Relaxed point defects in NaCuHfSe3 (P21/m)

Each is one defect in a periodic cell, named by the atoms that it adds and removes. Nearby atoms may have rearranged, and its site needn't be the most stable one. Unless it was free, the lattice is the bulk crystal's, which may come from another functional.

One Se vacancy (Cu8Hf8Na8Se23, charge +2), relaxed in r2SCAN:
47
Lattice="-5.1912 0 -8.8546 7.7829 -7.6484 -0.222 -7.7829 -7.6484 0.222" pbc="T T T"
Hf -8.071 -6.696 -7.786
Se -2.166 -12.521 -7.678
Se -2.18 -8.615 -7.677
Se 1.539 -8.633 -7.667
Se -2.177 -4.77 -7.678
Hf -0.288 -10.524 -7.476
Se -6.234 -8.565 -7.478
Se -9.947 -8.522 -7.454
Se -6.237 -4.827 -7.473
Se -6.24 -12.408 -7.447
Hf -0.275 -6.691 -7.442
Hf -8.065 -10.512 -7.252
Na -4.208 -14.342 -6.319
Na -4.013 -10.566 -6.322
Na -4.042 -6.691 -6.319
Na -4.018 -2.818 -6.325
Cu 0.849 -8.656 -5.347
Cu 0.863 -4.748 -5.349
Cu -6.624 -8.978 -5.198
Cu -6.625 -4.407 -5.194
Se -0.623 -10.63 -4.855
Se -0.576 -6.698 -4.86
Se -0.611 -2.769 -4.854
Se 3.137 -8.586 -4.184
Se -4.632 -12.442 -3.962
Se -4.583 -8.679 -3.991
Se -4.586 -4.706 -3.988
Cu 1.666 -6.684 -3.677
Cu 1.663 -10.426 -3.608
Cu -6.11 -10.606 -3.39
Cu -5.69 -6.695 -3.412
Na -1.089 -8.65 -2.618
Na -1.085 -4.74 -2.619
Na -1.152 -12.363 -2.396
Na -1.147 -1.035 -2.381
Hf 2.843 -8.57 -1.593
Hf 2.848 -4.827 -1.594
Hf -5.009 -8.696 -1.382
Se -3.019 -6.693 -1.419
Se 1.004 -6.692 -1.358
Se 4.767 -6.7 -1.37
Hf -5.014 -4.701 -1.383
Se 0.989 -10.489 -1.314
Se -6.801 -6.697 -1.321
Se 0.992 -2.904 -1.318
Se -3.056 -10.5 -1.15
Se -3.06 -2.891 -1.148

One Hf vacancy (Cu8Hf7Na8Se24, charge -4), loosely relaxed in r2SCAN:
47
Lattice="-5.1912 0 -8.8546 7.7829 -7.6484 -0.222 -7.7829 -7.6484 0.222" pbc="T T T"
Se -2.232 -12.274 -7.71
Se -2.165 -8.576 -7.722
Se 1.543 -8.558 -7.689
Se -2.171 -4.82 -7.72
Se -6.241 -12.489 -7.463
Hf -0.218 -10.643 -7.464
Se -10.016 -8.766 -7.485
Hf -0.284 -6.694 -7.464
Se -6.16 -8.741 -7.42
Se -6.162 -4.658 -7.418
Hf -8.008 -10.396 -7.241
Na -4.12 -10.489 -6.399
Na -4.344 -6.698 -6.39
Na -4.124 -2.896 -6.401
Na -3.693 -14.343 -6.325
Cu 0.902 -8.594 -5.384
Cu 0.895 -4.812 -5.381
Cu -6.938 -8.618 -5.134
Cu -6.934 -4.787 -5.127
Se -0.589 -10.476 -4.86
Se -0.582 -6.705 -4.858
Se -0.591 -2.927 -4.858
Se -8.342 -6.706 -4.534
Se 3.193 -8.587 -4.221
Se -4.595 -12.435 -3.998
Se -4.619 -4.773 -3.95
Se -4.628 -8.608 -3.948
Cu 1.715 -10.489 -3.745
Cu 1.717 -6.691 -3.723
Cu -6.079 -10.542 -3.518
Cu -6.148 -6.685 -3.423
Na -1.077 -12.505 -2.643
Na -1.078 -0.901 -2.635
Na -1.182 -8.616 -2.545
Na -1.177 -4.785 -2.545
Hf 2.85 -8.629 -1.608
Hf 2.842 -4.763 -1.61
Se 1.038 -10.507 -1.444
Se 1.019 -6.696 -1.42
Se 4.748 -6.694 -1.395
Se 1.034 -2.883 -1.44
Hf -4.836 -8.544 -1.298
Hf -4.838 -4.846 -1.3
Se -2.993 -10.558 -1.177
Se -2.998 -6.695 -1.192
Se -2.986 -2.838 -1.18
Se -6.706 -6.693 -1.07

One Hf vacancy (Cu8Hf7Na8Se24, charge -3, atomic moments summing to 0.8 μB), loosely relaxed in r2SCAN:
47
Lattice="-5.1912 0 -8.8546 7.7829 -7.6484 -0.222 -7.7829 -7.6484 0.222" pbc="T T T"
Se -2.219 -12.311 -7.72
Se -2.168 -8.575 -7.734
Se 1.538 -8.566 -7.7
Se -2.163 -4.812 -7.711
Se -6.241 -12.476 -7.466
Hf -0.232 -10.628 -7.496
Se -9.995 -8.728 -7.452
Hf -0.28 -6.694 -7.473
Se -6.162 -8.724 -7.401
Se -6.16 -4.648 -7.435
Hf -8.002 -10.397 -7.243
Na -4.104 -10.516 -6.441
Na -4.309 -6.69 -6.419
Na -4.119 -2.884 -6.416
Na -3.757 -14.331 -6.314
Cu 0.896 -8.605 -5.393
Cu 0.897 -4.809 -5.38
Cu -6.938 -4.81 -5.166
Cu -6.896 -8.593 -5.096
Se -0.589 -10.512 -4.885
Se -0.577 -6.708 -4.864
Se -0.571 -2.903 -4.851
Se -8.304 -6.707 -4.541
Se 3.181 -8.59 -4.229
Se -4.596 -12.424 -3.992
Se -4.674 -4.803 -3.969
Se -4.632 -8.615 -3.926
Cu 1.705 -10.497 -3.747
Cu 1.714 -6.692 -3.724
Cu -6.078 -10.552 -3.503
Cu -6.138 -6.744 -3.44
Na -1.09 -12.469 -2.593
Na -1.089 -0.919 -2.596
Na -1.167 -8.604 -2.542
Na -1.157 -4.791 -2.534
Hf 2.841 -8.617 -1.617
Hf 2.845 -4.764 -1.595
Se 1.031 -10.505 -1.443
Se 1.021 -6.688 -1.417
Se 4.746 -6.692 -1.408
Se 1.039 -2.874 -1.421
Hf -4.851 -4.832 -1.281
Se -2.988 -10.542 -1.16
Hf -4.834 -8.549 -1.24
Se -3.007 -6.69 -1.211
Se -2.998 -2.849 -1.201
Se -6.725 -6.7 -1.088

One interstitial Se atom (Cu8Hf8Na8Se25, charge -2), loosely relaxed in r2SCAN:
49
Lattice="-5.1912 0 -8.8546 7.7829 -7.6484 -0.222 -7.7829 -7.6484 0.222" pbc="T T T"
Se -3.287 -2.858 -8.481
Se -2.056 -12.364 -7.658
Se -2.057 -8.665 -7.658
Se 1.729 -8.672 -7.655
Se -2.057 -5.251 -7.612
Se -6.261 -12.329 -7.52
Se -6.255 -8.702 -7.519
Hf -0.006 -6.736 -7.494
Hf -8.493 -10.504 -7.386
Hf -0.163 -10.512 -7.449
Se -9.836 -8.125 -7.397
Se -6.049 -4.705 -7.433
Hf -7.782 -6.638 -7.269
Na -4.05 -10.517 -6.405
Na -4.087 -14.21 -6.252
Na -4.084 -6.814 -6.245
Na -3.743 -2.873 -5.772
Cu 1.017 -8.643 -5.35
Cu 0.885 -4.805 -5.438
Cu -6.919 -8.602 -5.22
Cu -6.763 -4.752 -5.129
Se -0.765 -2.876 -5.072
Se -0.467 -6.75 -4.893
Se -0.476 -10.523 -4.841
Se -8.257 -6.644 -4.669
Cu -5.848 -10.524 -4.079
Se 3.237 -8.576 -4.118
Se -4.571 -12.506 -3.946
Se -4.591 -8.522 -3.949
Se -4.551 -4.804 -3.888
Cu 1.709 -6.695 -3.655
Cu 1.787 -10.512 -3.642
Cu -6.086 -6.684 -3.424
Na -1.305 -4.834 -2.753
Na -1.318 -0.92 -2.76
Na -1.173 -12.432 -2.564
Na -1.166 -8.604 -2.556
Se 0.823 -2.871 -2.233
Hf 2.896 -8.589 -1.52
Se 1.063 -10.513 -1.351
Se 0.984 -6.752 -1.363
Se 4.767 -6.671 -1.383
Hf 2.662 -4.684 -1.395
Se -3.076 -10.514 -1.251
Hf -4.897 -4.796 -1.295
Hf -5.11 -8.691 -1.182
Se -3.02 -6.708 -1.165
Se -6.804 -6.633 -1.131
Se -2.972 -2.871 -1.13

One interstitial Se atom (Cu8Hf8Na8Se25, charge -1, atomic moments summing to 0.7 μB), loosely relaxed in r2SCAN:
49
Lattice="-5.1912 0 -8.8546 7.7829 -7.6484 -0.222 -7.7829 -7.6484 0.222" pbc="T T T"
Se -3.451 -2.869 -8.672
Se -2.065 -12.389 -7.653
Se -2.062 -8.64 -7.651
Se 1.712 -8.661 -7.645
Se -2.055 -5.151 -7.579
Se -6.245 -12.343 -7.518
Se -6.245 -8.689 -7.518
Hf -0.032 -6.741 -7.465
Hf -8.399 -10.509 -7.408
Hf -0.173 -10.514 -7.43
Se -9.838 -8.228 -7.365
Se -6.07 -4.723 -7.424
Hf -7.817 -6.639 -7.242
Na -4.03 -10.514 -6.46
Na -4.079 -14.228 -6.25
Na -4.077 -6.797 -6.249
Na -3.774 -2.867 -5.848
Cu 0.912 -4.83 -5.431
Cu 1.011 -8.644 -5.338
Cu -6.883 -8.567 -5.213
Cu -6.77 -4.754 -5.118
Se -0.654 -2.874 -5.045
Se -0.47 -6.748 -4.873
Se -0.481 -10.524 -4.828
Se -8.262 -6.646 -4.65
Cu -5.825 -10.521 -4.104
Se 3.234 -8.581 -4.112
Se -4.559 -12.505 -3.935
Se -4.57 -8.523 -3.943
Se -4.553 -4.796 -3.888
Cu 1.778 -10.512 -3.634
Cu 1.713 -6.691 -3.643
Cu -6.077 -6.689 -3.417
Na -1.373 -4.852 -2.765
Na -1.377 -0.887 -2.763
Na -1.15 -12.439 -2.546
Na -1.144 -8.601 -2.543
Se 0.808 -2.862 -2.242
Hf 2.878 -8.597 -1.519
Se 4.755 -6.663 -1.356
Hf 2.714 -4.724 -1.436
Se -3.059 -10.514 -1.255
Se 1.052 -10.514 -1.337
Se 0.988 -6.725 -1.348
Hf -4.909 -4.79 -1.297
Hf -5.065 -8.66 -1.219
Se -6.794 -6.655 -1.121
Se -3.031 -6.716 -1.139
Se -2.979 -2.867 -1.115

One interstitial Hf atom (Cu8Hf9Na8Se24, charge +4), loosely relaxed in r2SCAN:
49
Lattice="-5.1912 0 -8.8546 7.7829 -7.6484 -0.222 -7.7829 -7.6484 0.222" pbc="T T T"
Se 1.596 -8.606 -7.753
Se -2.139 -12.413 -7.736
Se -2.116 -8.606 -7.743
Se -2.141 -4.798 -7.74
Se -6.203 -12.37 -7.581
Se -6.206 -4.842 -7.575
Hf -0.237 -10.521 -7.52
Se -6.271 -8.605 -7.467
Hf -0.236 -6.687 -7.521
Hf -8.002 -10.589 -7.431
Se -10.062 -8.604 -7.372
Hf -8.006 -6.625 -7.427
Na -4.27 -14.138 -6.618
Na -4.27 -3.069 -6.628
Na -3.998 -10.49 -6.36
Na -3.998 -6.715 -6.361
Cu 1.047 -4.865 -5.472
Cu 0.956 -8.605 -5.442
Cu -6.745 -4.704 -5.246
Cu -6.903 -8.606 -5.128
Hf -2.042 -0.956 -5.096
Se -0.463 -10.515 -4.926
Se -0.458 -6.694 -4.922
Se -0.554 -2.954 -4.85
Se -8.336 -6.611 -4.628
Se 3.351 -8.604 -4.354
Se -4.554 -12.399 -4.054
Se -4.676 -8.601 -4.063
Se -4.553 -4.799 -4.055
Cu 1.796 -10.52 -3.792
Cu 1.796 -6.681 -3.784
Cu -6.023 -10.562 -3.509
Cu -6.021 -6.642 -3.504
Na -1.052 -8.605 -2.602
Na -1.075 -12.314 -2.469
Na -1.077 -4.894 -2.466
Hf 2.893 -4.818 -1.665
Hf 2.973 -8.603 -1.563
Na -0.934 -0.956 -1.598
Se 1.115 -10.458 -1.488
Hf -4.971 -8.604 -1.535
Se 1.116 -6.744 -1.482
Se 4.826 -6.66 -1.447
Hf -4.892 -4.736 -1.443
Se 1.074 -2.913 -1.419
Se -3.038 -10.446 -1.208
Se -3.039 -6.761 -1.202
Se -6.708 -6.646 -1.193
Se -2.951 -2.896 -1.218

Se in place of one Na atom (Cu8Hf8Na7Se25, charge +1), loosely relaxed in r2SCAN:
48
Lattice="-5.1912 0 -8.8546 7.7829 -7.6484 -0.222 -7.7829 -7.6484 0.222" pbc="T T T"
Se -2.159 -12.437 -7.756
Se 1.565 -8.629 -7.7
Se -2.163 -4.799 -7.661
Se -6.201 -8.603 -7.564
Se -2.161 -8.582 -7.647
Se -6.192 -4.786 -7.563
Se -6.216 -12.395 -7.484
Hf -0.232 -10.554 -7.525
Se -9.942 -8.592 -7.523
Hf -0.152 -6.684 -7.473
Hf -8.024 -10.479 -7.296
Hf -8.052 -6.69 -7.31
Na -4.073 -10.572 -6.469
Na -4.07 -2.811 -6.466
Na -4.123 -6.692 -6.327
Cu 0.855 -8.71 -5.387
Cu 0.893 -4.681 -5.383
Cu -6.839 -8.59 -5.255
Cu -6.853 -4.814 -5.261
Se -3.794 -14.366 -4.865
Se -0.644 -10.573 -4.931
Se -0.479 -6.691 -4.893
Se -0.622 -2.831 -4.924
Se -8.25 -6.704 -4.712
Se 3.049 -8.83 -4.18
Se -4.688 -12.214 -3.958
Se -4.608 -8.653 -4.015
Se -4.596 -4.716 -4.023
Cu 1.845 -6.687 -3.827
Cu 1.474 -10.74 -3.716
Cu -6.274 -10.333 -3.484
Cu -6.016 -6.677 -3.537
Na -1.162 -12.47 -2.613
Na -1.167 -8.618 -2.636
Na -1.165 -4.768 -2.637
Na -1.152 -0.912 -2.615
Se 1.053 -6.682 -1.51
Se 1.012 -10.506 -1.384
Hf -4.938 -8.574 -1.382
Hf 2.861 -8.61 -1.418
Se 4.737 -6.684 -1.406
Hf -4.935 -4.785 -1.39
Hf 2.848 -4.748 -1.432
Se 1.007 -2.872 -1.38
Se -3.039 -10.524 -1.192
Se -6.763 -6.676 -1.231
Se -3.018 -6.689 -1.23
Se -3.027 -2.844 -1.197

Se in place of one Na atom (Cu8Hf8Na7Se25, charge -1), relaxed in r2SCAN:
48
Lattice="-5.1912 0 -8.8546 7.7829 -7.6484 -0.222 -7.7829 -7.6484 0.222" pbc="T T T"
Se 1.342 -8.899 -8.673
Se -2.17 -12.453 -7.665
Se -2.096 -4.796 -7.672
Se -2.096 -8.58 -7.598
Se -6.192 -12.252 -7.506
Se -9.922 -8.554 -7.499
Hf 0.005 -6.741 -7.505
Hf -0.299 -10.604 -7.448
Se -6.185 -8.572 -7.442
Se -6.18 -4.783 -7.426
Hf -8.074 -10.497 -7.251
Hf -8.016 -6.708 -7.212
Se 2.404 -7.745 -6.926
Na -4.048 -10.57 -6.277
Na -3.994 -6.67 -6.303
Na -3.862 -2.783 -6.121
Cu 0.939 -4.73 -5.4
Cu 0.995 -8.632 -5.239
Cu -6.863 -8.582 -5.133
Cu -6.838 -4.78 -5.116
Se -0.499 -6.658 -4.889
Se -0.556 -2.843 -4.857
Se -0.481 -10.482 -4.847
Se -8.327 -6.669 -4.628
Se -4.613 -12.437 -3.963
Se -4.58 -8.577 -3.983
Se 3.229 -8.593 -3.969
Se -4.589 -4.764 -3.937
Cu 1.759 -10.512 -3.599
Cu 1.706 -6.67 -3.623
Cu -6.033 -10.5 -3.496
Cu -6.065 -6.686 -3.465
Na -1.244 -0.901 -2.674
Na -1.134 -8.561 -2.574
Na -1.146 -4.771 -2.619
Na -1.144 -12.426 -2.54
Hf 2.843 -4.742 -1.603
Hf 2.769 -8.571 -1.464
Hf -4.902 -8.599 -1.382
Se 4.724 -6.621 -1.365
Se 1.045 -2.835 -1.418
Se 0.993 -10.528 -1.312
Se 0.981 -6.635 -1.317
Hf -4.944 -4.798 -1.332
Se -3 -10.499 -1.18
Se -6.756 -6.694 -1.162
Se -3.074 -2.885 -1.173
Se -3.002 -6.664 -1.14

Se in place of one Na atom (Cu8Hf8Na7Se25, charge -3), relaxed in r2SCAN:
48
Lattice="-5.1912 0 -8.8546 7.7829 -7.6484 -0.222 -7.7829 -7.6484 0.222" pbc="T T T"
Se -2.234 -12.155 -7.836
Se -9.958 -8.936 -7.659
Se -2.228 -8.6 -7.665
Se 1.53 -8.551 -7.677
Se -2.202 -4.799 -7.679
Se -6.214 -12.541 -7.475
Hf -0.209 -10.524 -7.501
Se -6.316 -8.566 -7.466
Hf -0.324 -6.704 -7.461
Se -6.342 -4.839 -7.463
Hf -7.948 -10.548 -7.298
Hf -8.669 -6.718 -6.938
Na -4.204 -6.681 -6.367
Na -4.185 -2.72 -6.354
Na -4.165 -10.642 -6.32
Se -2.998 -14.447 -5.833
Cu 0.759 -8.585 -5.404
Cu 0.882 -4.877 -5.402
Cu -6.737 -8.771 -5.139
Cu -6.751 -4.647 -5.138
Se -0.61 -10.556 -4.878
Se -0.526 -2.909 -4.893
Se -0.681 -6.693 -4.848
Se -7.808 -6.708 -4.452
Se 2.894 -8.64 -4.129
Se -4.387 -8.705 -4.004
Se -4.417 -4.642 -3.994
Se -4.732 -12.427 -3.933
Cu 1.604 -10.588 -3.614
Cu 1.57 -6.655 -3.641
Cu -5.643 -6.681 -3.472
Na -2.007 -0.757 -3.515
Cu -6.078 -10.496 -3.42
Na -1.194 -12.561 -2.693
Na -1.181 -8.647 -2.548
Na -1.161 -4.707 -2.51
Hf 2.741 -8.618 -1.561
Hf 2.8 -4.783 -1.6
Hf -4.857 -8.646 -1.431
Se 4.7 -6.728 -1.391
Hf -4.837 -4.789 -1.402
Se 1.015 -2.838 -1.366
Se 0.979 -10.59 -1.33
Se 0.93 -6.68 -1.327
Se -2.954 -10.652 -1.231
Se -6.627 -6.703 -1.232
Se -2.996 -2.747 -1.217
Se -3 -6.708 -0.992

Se in place of one Na atom (Cu8Hf8Na7Se25, charge +2, atomic moments summing to 0.8 μB), loosely relaxed in r2SCAN:
48
Lattice="-5.1912 0 -8.8546 7.7829 -7.6484 -0.222 -7.7829 -7.6484 0.222" pbc="T T T"
Se -2.163 -12.434 -7.741
Se 1.569 -8.631 -7.721
Se -2.157 -4.798 -7.655
Se -6.209 -8.586 -7.554
Se -2.154 -8.582 -7.644
Se -6.203 -4.801 -7.555
Se -6.207 -12.394 -7.51
Hf -0.227 -10.559 -7.537
Se -9.955 -8.602 -7.506
Hf -0.143 -6.683 -7.496
Hf -8.019 -10.478 -7.326
Hf -8.073 -6.688 -7.34
Na -4.093 -10.552 -6.494
Na -4.091 -2.832 -6.488
Na -4.119 -6.693 -6.341
Cu 0.882 -8.691 -5.399
Cu 0.928 -4.703 -5.402
Cu -6.863 -8.597 -5.241
Cu -6.878 -4.822 -5.246
Se -3.836 -14.368 -4.944
Se -0.612 -10.574 -4.927
Se -0.453 -6.681 -4.906
Se -0.588 -2.841 -4.928
Se -8.292 -6.718 -4.705
Se 3.084 -8.818 -4.175
Se -4.641 -12.218 -3.956
Se -4.649 -8.63 -4.006
Se -4.64 -4.743 -4.019
Cu 1.851 -6.687 -3.831
Cu 1.492 -10.721 -3.718
Cu -6.253 -10.359 -3.49
Cu -6.057 -6.679 -3.521
Na -1.135 -12.464 -2.565
Na -1.169 -8.601 -2.632
Na -1.151 -4.775 -2.616
Na -1.124 -0.925 -2.563
Se 1.058 -6.685 -1.516
Se 1.012 -10.486 -1.388
Hf 2.873 -8.597 -1.394
Se 4.741 -6.685 -1.41
Hf -4.948 -4.77 -1.359
Hf 2.855 -4.753 -1.415
Se 1.008 -2.88 -1.383
Hf -4.952 -8.573 -1.35
Se -3.048 -10.511 -1.21
Se -6.77 -6.677 -1.203
Se -3.035 -6.686 -1.232
Se -3.033 -2.849 -1.209

Se in place of one Na atom (Cu8Hf8Na7Se25, charge -2, atomic moments summing to 0.7 μB), loosely relaxed in r2SCAN:
48
Lattice="-5.1912 0 -8.8546 7.7829 -7.6484 -0.222 -7.7829 -7.6484 0.222" pbc="T T T"
Se -2.192 -12.195 -7.755
Se -9.977 -8.959 -7.684
Se 1.537 -8.579 -7.678
Se -2.179 -4.812 -7.697
Se -2.214 -8.588 -7.631
Se -6.201 -12.508 -7.478
Hf -0.205 -10.517 -7.46
Se -6.342 -8.556 -7.464
Se -6.335 -4.844 -7.453
Hf -0.295 -6.714 -7.449
Hf -7.947 -10.581 -7.277
Hf -8.533 -6.759 -7.059
Na -4.184 -6.661 -6.381
Na -4.155 -10.584 -6.34
Na -4.192 -2.78 -6.32
Se -3.091 -14.769 -6.158
Cu 0.807 -8.569 -5.389
Cu 0.934 -4.836 -5.387
Cu -6.837 -8.678 -5.133
Cu -6.757 -4.632 -5.123
Se -0.533 -2.905 -4.9
Se -0.586 -10.521 -4.842
Se -0.632 -6.668 -4.847
Se -7.997 -6.62 -4.48
Se 2.926 -8.659 -4.08
Se -4.618 -12.478 -3.976
Se -4.489 -8.639 -4.047
Se -4.459 -4.671 -3.948
Cu 1.61 -10.591 -3.567
Cu 1.62 -6.654 -3.648
Cu -6.032 -10.543 -3.517
Cu -5.813 -6.646 -3.465
Na -2.009 -0.794 -3.446
Na -1.088 -12.489 -2.505
Na -1.159 -8.613 -2.548
Na -1.178 -4.73 -2.513
Hf 2.838 -4.782 -1.624
Hf -4.917 -8.629 -1.487
Hf 2.763 -8.609 -1.52
Se 1.021 -2.868 -1.458
Se 4.721 -6.729 -1.371
Hf -4.872 -4.759 -1.362
Se 0.978 -10.557 -1.277
Se 0.964 -6.665 -1.333
Se -2.975 -10.584 -1.22
Se -6.66 -6.694 -1.187
Se -3.001 -2.778 -1.177
Se -3.041 -6.704 -1.035

Se in place of one Cu atom (Cu7Hf8Na8Se25, charge +3), loosely relaxed in r2SCAN:
48
Lattice="-5.1912 0 -8.8546 7.7829 -7.6484 -0.222 -7.7829 -7.6484 0.222" pbc="T T T"
Se -2.146 -12.429 -7.658
Se -2.21 -8.634 -7.691
Se -2.209 -4.752 -7.692
Se 1.511 -8.587 -7.555
Se -6.186 -8.589 -7.452
Hf -0.333 -6.69 -7.522
Hf -0.234 -10.576 -7.421
Se -9.926 -8.605 -7.434
Se -6.19 -4.796 -7.448
Se -6.264 -12.448 -7.341
Hf -8.006 -10.459 -7.209
Hf -8.015 -6.691 -7.21
Na -4.088 -14.343 -6.849
Na -4.104 -10.508 -6.433
Na -4.102 -2.876 -6.448
Na -4.016 -6.692 -6.171
Cu 0.631 -8.541 -5.288
Cu 0.646 -4.855 -5.29
Cu -6.863 -8.586 -5.129
Cu -6.863 -4.801 -5.124
Se -0.96 -6.691 -4.968
Se -0.589 -10.564 -4.828
Se -0.59 -2.826 -4.845
Se -8.338 -6.697 -4.624
Se 2.02 -6.715 -4.163
Se 3.341 -8.884 -4.14
Se -4.477 -12.142 -3.908
Se -4.656 -8.619 -3.935
Se -4.646 -4.76 -3.942
Cu 1.645 -10.492 -3.708
Cu -6.159 -10.524 -3.461
Cu -6.097 -6.685 -3.454
Na -1.241 -8.597 -2.611
Na -1.246 -4.788 -2.626
Na -1.099 -12.448 -2.512
Na -1.096 -0.939 -2.512
Se 1.161 -6.69 -1.882
Hf 2.989 -4.597 -1.451
Hf 2.999 -8.784 -1.448
Se 4.746 -6.689 -1.385
Se 1.051 -10.511 -1.348
Hf -4.949 -8.555 -1.322
Hf -4.939 -4.825 -1.329
Se 1.04 -2.865 -1.324
Se -2.953 -10.46 -1.126
Se -6.782 -6.685 -1.115
Se -3.015 -6.69 -1.126
Se -2.943 -2.926 -1.117

Se in place of one Cu atom (Cu7Hf8Na8Se25, charge +1), loosely relaxed in r2SCAN:
48
Lattice="-5.1912 0 -8.8546 7.7829 -7.6484 -0.222 -7.7829 -7.6484 0.222" pbc="T T T"
Se -2.189 -8.607 -7.793
Se -2.19 -12.393 -7.647
Se 1.493 -8.556 -7.627
Se -2.198 -4.702 -7.649
Se -6.248 -4.767 -7.45
Se -6.27 -12.403 -7.411
Hf -0.279 -10.489 -7.441
Se -9.956 -8.565 -7.439
Se -6.235 -8.573 -7.448
Hf -0.357 -6.647 -7.449
Hf -8.039 -10.471 -7.231
Hf -8.05 -6.661 -7.22
Na -4.175 -2.85 -6.677
Na -4.124 -14.279 -6.644
Na -4.056 -6.696 -6.476
Na -4.096 -10.478 -6.332
Cu 0.596 -8.491 -5.359
Cu 0.803 -4.775 -5.293
Cu -6.94 -8.574 -5.134
Cu -6.87 -4.79 -5.119
Se -0.819 -6.598 -4.914
Se -0.623 -2.822 -4.862
Se -0.537 -10.517 -4.816
Se -8.38 -6.664 -4.62
Se 2.497 -7.431 -4.248
Se -4.693 -8.623 -3.956
Se -4.646 -4.893 -3.968
Se -3.892 -1.652 -3.964
Se -4.787 -12.322 -3.924
Cu 1.806 -10.499 -3.825
Cu -6.147 -6.726 -3.451
Cu -6.224 -10.451 -3.44
Na -1.133 -12.372 -2.46
Na -1.074 -8.504 -2.469
Na -1.058 -4.809 -2.467
Na -1.115 -0.923 -2.436
Hf 2.904 -8.535 -1.739
Se 1.079 -10.448 -1.491
Hf 2.735 -4.775 -1.47
Se 4.74 -6.612 -1.403
Hf -4.946 -8.586 -1.317
Hf -4.927 -4.769 -1.318
Se 0.963 -2.799 -1.305
Se 1.012 -6.643 -1.196
Se -3.069 -10.491 -1.143
Se -3.042 -6.681 -1.133
Se -6.779 -6.649 -1.113
Se -3.002 -2.896 -1.068

Se in place of one Hf atom (Cu8Hf7Na8Se25, charge -2), loosely relaxed in r2SCAN:
48
Lattice="-5.1912 0 -8.8546 7.7829 -7.6484 -0.222 -7.7829 -7.6484 0.222" pbc="T T T"
Se -2.49 -12.071 -7.804
Se 1.506 -8.654 -7.699
Se -2.229 -8.505 -7.731
Se -2.16 -4.791 -7.667
Hf -0.441 -10.512 -7.479
Se -9.819 -8.669 -7.472
Se -6.357 -4.715 -7.484
Se -6.177 -12.653 -7.447
Se -5.844 -9.116 -7.397
Hf -0.302 -6.727 -7.425
Se -8.066 -6.698 -7.343
Hf -7.82 -10.591 -7.225
Na -4.388 -6.713 -6.485
Na -3.809 -14.315 -6.406
Na -4.097 -2.88 -6.36
Na -3.893 -10.504 -5.995
Cu 0.861 -8.601 -5.392
Cu 0.943 -4.859 -5.361
Cu -6.709 -8.757 -5.146
Cu -6.884 -4.662 -5.119
Se -0.654 -10.484 -4.859
Se -0.603 -6.708 -4.829
Se -0.483 -2.936 -4.845
Se -8.177 -6.762 -4.719
Se 3.158 -8.542 -4.26
Se -4.597 -4.735 -3.986
Se -4.595 -12.442 -3.935
Se -4.499 -8.578 -3.887
Cu 1.71 -10.453 -3.759
Cu 1.669 -6.686 -3.688
Cu -6.036 -6.682 -3.509
Cu -6.013 -10.512 -3.407
Na -1.184 -12.471 -2.696
Na -1.138 -0.949 -2.672
Na -1.219 -8.566 -2.51
Na -1.165 -4.745 -2.496
Hf 2.82 -8.562 -1.639
Hf 2.87 -4.762 -1.55
Se 0.949 -10.413 -1.503
Se 4.757 -6.688 -1.385
Se 0.993 -6.638 -1.384
Hf -5.028 -4.686 -1.361
Hf -4.902 -8.58 -1.323
Se 1.044 -2.843 -1.336
Se -6.776 -6.692 -1.203
Se -3.072 -2.794 -1.206
Se -2.981 -10.548 -1.134
Se -3.077 -6.616 -1.119

Se in place of one Hf atom (Cu8Hf7Na8Se25, charge -1, atomic moments summing to 0.7 μB), loosely relaxed in r2SCAN:
48
Lattice="-5.1912 0 -8.8546 7.7829 -7.6484 -0.222 -7.7829 -7.6484 0.222" pbc="T T T"
Se -2.328 -12.252 -7.756
Se -2.193 -8.566 -7.7
Se 1.542 -8.63 -7.684
Se -2.161 -4.778 -7.674
Se -6.186 -12.543 -7.457
Hf -0.332 -10.53 -7.46
Se -9.893 -8.611 -7.486
Se -6.292 -4.758 -7.465
Se -6.05 -8.851 -7.447
Se -8.12 -6.702 -7.351
Hf -0.28 -6.708 -7.428
Hf -7.904 -10.549 -7.231
Na -4.221 -6.689 -6.408
Na -3.97 -14.33 -6.327
Na -4.08 -2.873 -6.303
Na -3.996 -10.506 -6.176
Cu 0.881 -8.602 -5.376
Cu 0.933 -4.826 -5.367
Cu -6.772 -8.721 -5.134
Cu -6.854 -4.663 -5.115
Se -0.613 -10.49 -4.855
Se -0.518 -2.915 -4.855
Se -0.579 -6.698 -4.84
Se -8.216 -6.723 -4.726
Se 3.16 -8.571 -4.217
Se -4.594 -12.431 -3.954
Se -4.581 -4.745 -3.976
Se -4.532 -8.597 -3.944
Cu 1.702 -10.477 -3.706
Cu 1.691 -6.678 -3.689
Cu -6.05 -6.681 -3.538
Cu -6.038 -10.515 -3.437
Na -1.188 -12.448 -2.663
Na -1.16 -0.957 -2.655
Na -1.17 -8.595 -2.522
Na -1.146 -4.759 -2.503
Hf 2.837 -8.583 -1.61
Hf 2.867 -4.778 -1.574
Se 0.989 -10.473 -1.419
Hf -4.928 -8.598 -1.386
Se 1.011 -6.666 -1.383
Se 4.765 -6.695 -1.372
Hf -4.983 -4.735 -1.39
Se 1.035 -2.856 -1.358
Se -6.781 -6.693 -1.237
Se -3.058 -6.663 -1.169
Se -3.05 -2.822 -1.172
Se -3.006 -10.535 -1.145
